Relaxed structures: P63/mmc Os(10-11) on I-42m Cu2ZnGeSe4(103)

4 cells of Os(10-11) on 1 of Cu2ZnGeSe4(103), with [1-210] along [010]; the film is strained by +1.9% and +1.9% in the plane and −1.2% along its normal. The learned potential PET-MAD placed the film on the substrate, for up to three pairs of terminations. DFT then relaxed up to 6 Å on each side of the interface, with the rest of the substrate held and the rest of the film rigid, and the same atoms of each slab alone.

The interface (Cu16Ge8Os48Se32Zn8), relaxed in r2SCAN+rVV10:
112
Lattice="5.5615 0 0 -2.7807 10.0298 0 0 0 50.4" pbc="T T F"
Se 1.697 5.04 7.39
Se 1.599 1.131 7.77
Cu 0.117 6.474 8.038
Zn 0.501 3.104 8.369
Se -1.55 7.571 9.034
Cu -2.479 9.873 9.098
Ge 2.862 5.474 9.424
Se 4.11 3.45 9.824
Cu 2.451 1.578 9.937
Se 1.324 9.819 10.588
Zn 0.03 7.756 10.941
Se 1.413 5.755 11.348
Cu -0.017 3.857 11.683
Se 1.37 1.951 12.054
Ge 0 0.022 12.487
Se -1.417 8.118 12.928
Cu 2.781 6.193 13.259
Se 4.198 4.312 13.621
Zn 2.781 2.335 14.031
Se 4.198 0.357 14.441
Cu 0 8.506 14.803
Se 1.363 6.581 15.135
Ge 0 4.648 15.575
Se 1.363 2.714 16.015
Cu 0 0.789 16.347
Se -1.364 8.938 16.708
Zn 2.781 6.96 17.119
Se -1.363 4.983 17.529
Cu 2.781 3.102 17.89
Se 4.144 1.177 18.222
Ge 0 9.273 18.662
Se 1.363 7.34 19.102
Cu 0 5.415 19.434
Se 1.417 3.534 19.796
Zn 0 1.556 20.206
Se -1.364 9.608 20.616
Cu 2.781 7.728 20.978
Se -1.417 5.802 21.31
Ge 2.781 3.869 21.75
Se 4.144 1.936 22.19
Cu 2.781 0.011 22.522
Se 1.417 8.16 22.883
Zn 0 6.182 23.294
Se 1.417 4.204 23.704
Cu 0 2.324 24.065
Se 1.363 0.399 24.397
Ge 2.781 8.495 24.837
Se -1.417 6.562 25.277
Cu 2.781 4.637 25.609
Se 4.17 2.704 25.99
Zn 2.694 0.803 26.459
Se 1.399 8.895 26.796
Cu 0.032 7.013 27.12
Se 1.175 4.954 27.274
Ge -0.014 2.964 28.008
Se 1.521 1.203 28.645
Cu 2.794 9.428 28.631
Zn 2.908 5.301 28.831
Se -1.531 7.391 28.873
Se 4.155 3.571 29.943
Se 1.425 9.692 30.733
Cu 2.626 2.002 30.905
Se 1.35 5.337 30.892
Ge -1.37 7.291 31.24
Os 1.373 3.602 32.604
Os 4.19 3.625 32.557
Os 0.063 8.741 32.586
Os 2.757 8.752 32.606
Os 2.76 5.947 32.834
Os 1.408 0.987 32.919
Os 4.193 0.966 32.892
Os 0.011 5.94 32.859
Os 2.831 2.535 34.545
Os -1.381 7.527 34.517
Os 1.399 7.541 34.508
Os -0.015 2.515 34.552
Os 1.393 4.837 34.914
Os 4.177 4.833 34.863
Os -0.008 9.893 34.917
Os 2.798 9.879 34.942
Os 1.397 1.348 36.625
Os 4.172 1.339 36.631
Os 0.002 6.355 36.612
Os 2.795 6.356 36.611
Os 0.001 3.658 36.963
Os 2.787 3.657 36.966
Os -1.379 8.657 36.954
Os 1.393 8.669 36.96
Os 0.01 0.186 38.65
Os 2.791 0.186 38.65
Os -1.38 5.201 38.65
Os 1.401 5.201 38.65
Os 1.4 2.501 39.004
Os 4.18 2.501 39.004
Os 0.009 7.516 39.004
Os 2.79 7.516 39.004
Os 0.011 4.019 40.745
Os 2.792 4.019 40.745
Os -1.38 9.034 40.745
Os 1.401 9.034 40.745
Os 0.01 1.316 41.072
Os 2.791 1.316 41.072
Os -1.38 6.331 41.072
Os 1.4 6.331 41.072
Os 1.403 2.95 42.72
Os 4.184 2.95 42.72
Os 0.012 7.965 42.72
Os 2.793 7.965 42.72
Os 1.401 0.176 43.008
Os 4.182 0.176 43.008
Os 0.011 5.191 43.008
Os 2.792 5.191 43.008

The strained slab of P63/mmc Os(10-11) alone (Os48), relaxed in r2SCAN+rVV10:
48
Lattice="5.5615 0 0 -2.7807 10.0298 0 0 0 24" pbc="T T F"
Os 1.384 3.715 6.817
Os 4.164 3.715 6.817
Os -0.007 8.729 6.817
Os 2.774 8.73 6.817
Os 1.385 0.94 7.106
Os 4.166 0.94 7.106
Os -0.005 5.955 7.106
Os 2.776 5.955 7.106
Os -0.006 2.535 8.727
Os 2.774 2.535 8.728
Os -1.397 7.55 8.727
Os 1.384 7.55 8.727
Os 1.386 4.854 9.074
Os 4.167 4.854 9.074
Os -0.004 9.869 9.074
Os 2.777 9.869 9.074
Os 1.386 1.362 10.81
Os 4.167 1.362 10.81
Os -0.005 6.377 10.81
Os 2.776 6.377 10.81
Os -0.003 3.673 11.157
Os 2.778 3.673 11.157
Os -1.393 8.688 11.157
Os 1.388 8.688 11.157
Os 0.002 0.206 12.842
Os 2.783 0.206 12.842
Os -1.388 5.221 12.842
Os 1.392 5.221 12.842
Os 1.391 2.521 13.196
Os 4.172 2.521 13.196
Os 0.001 7.536 13.196
Os 2.781 7.536 13.196
Os 0.002 4.039 14.937
Os 2.783 4.039 14.937
Os -1.388 9.054 14.937
Os 1.393 9.054 14.937
Os 0.002 1.336 15.264
Os 2.782 1.336 15.264
Os -1.389 6.351 15.264
Os 1.392 6.351 15.264
Os 1.395 2.97 16.912
Os 4.175 2.97 16.912
Os 0.004 7.985 16.912
Os 2.785 7.985 16.912
Os 1.393 0.196 17.2
Os 4.174 0.196 17.2
Os 0.002 5.21 17.2
Os 2.783 5.21 17.2

The interface (Cu16Ge8Os48Se32Zn8), relaxed in r2SCAN+rVV10:
112
Lattice="5.5615 0 0 -2.7807 10.0298 0 0 0 50.4" pbc="T T F"
Se -1.398 7.352 7.358
Se 4.109 3.466 7.885
Ge 3.246 5.54 8.356
Se 1.566 9.774 8.796
Cu 3.143 1.734 9.097
Zn 0.065 7.905 9.244
Se 1.338 5.754 9.705
Cu -0.227 3.874 9.914
Se 1.285 2.026 10.441
Ge -0.005 0.026 10.81
Se -1.397 8.147 11.262
Cu 2.772 6.23 11.575
Se 4.172 4.327 11.973
Zn 2.772 2.33 12.367
Se 4.198 0.357 12.786
Cu 0 8.506 13.148
Se 1.363 6.581 13.48
Ge 0 4.648 13.92
Se 1.363 2.714 14.36
Cu 0 0.789 14.692
Se -1.364 8.938 15.053
Zn 2.781 6.96 15.463
Se -1.363 4.983 15.874
Cu 2.781 3.102 16.235
Se 4.144 1.177 16.567
Ge 0 9.273 17.007
Se 1.363 7.34 17.447
Cu 0 5.415 17.779
Se 1.417 3.534 18.141
Zn 0 1.556 18.551
Se -1.364 9.608 18.961
Cu 2.781 7.728 19.323
Se -1.417 5.802 19.655
Ge 2.781 3.869 20.095
Se 4.144 1.936 20.535
Cu 2.781 0.011 20.867
Se 1.417 8.16 21.228
Zn 0 6.182 21.638
Se 1.417 4.204 22.049
Cu 0 2.324 22.41
Se 1.363 0.399 22.742
Ge 2.781 8.495 23.182
Se -1.417 6.562 23.622
Cu 2.781 4.637 23.954
Se 4.198 2.756 24.316
Zn 2.781 0.778 24.726
Se 1.417 8.83 25.136
Cu 0 6.95 25.498
Se 1.363 5.024 25.829
Ge -0.144 3.143 26.43
Se 1.423 1.265 26.725
Cu 2.853 9.389 26.962
Se -1.547 7.336 27.229
Zn 2.798 5.25 27.814
Cu 2.751 1.749 28.624
Se 1.263 9.731 28.738
Se 4.188 3.59 28.924
Ge 0.045 7.692 28.941
Se 1.45 5.889 29.911
Se 1.419 1.762 30.82
Cu -0.098 4.349 30.971
Cu 2.924 4.285 31.04
Se -1.436 7.727 30.963
Zn 1.45 9.502 31.111
Os 1.407 5.912 32.588
Os 0.033 0.939 32.704
Os 2.794 0.942 32.7
Os -1.382 5.924 32.663
Os 1.417 3.189 32.93
Os 0.004 8.219 32.93
Os 4.211 3.222 32.969
Os 2.779 8.225 32.981
Os 0.059 4.777 34.59
Os 2.775 4.772 34.592
Os -1.359 9.794 34.605
Os 1.399 9.776 34.62
Os 1.405 7.08 34.931
Os 0.018 2.109 34.99
Os 2.814 2.101 34.986
Os -1.372 7.092 34.981
Os 1.414 3.597 36.695
Os 4.195 3.602 36.682
Os 0.027 8.607 36.688
Os 2.8 8.611 36.687
Os 1.409 0.896 37.036
Os 4.195 0.891 37.034
Os 0.023 5.912 37.031
Os 2.798 5.913 37.023
Os 0.028 2.439 38.719
Os 2.809 2.439 38.719
Os -1.363 7.454 38.719
Os 1.418 7.454 38.719
Os 1.417 4.755 39.073
Os 4.198 4.755 39.073
Os 0.027 9.77 39.073
Os 2.807 9.77 39.073
Os 1.419 1.258 40.814
Os 4.199 1.258 40.814
Os 0.028 6.273 40.814
Os 2.809 6.273 40.814
Os 0.027 3.57 41.141
Os 2.808 3.57 41.141
Os -1.363 8.585 41.141
Os 1.418 8.585 41.141
Os 0.03 0.189 42.789
Os 2.811 0.189 42.789
Os -1.36 5.204 42.789
Os 1.42 5.204 42.789
Os 1.419 2.429 43.077
Os 4.199 2.429 43.077
Os 0.028 7.444 43.077
Os 2.809 7.444 43.077
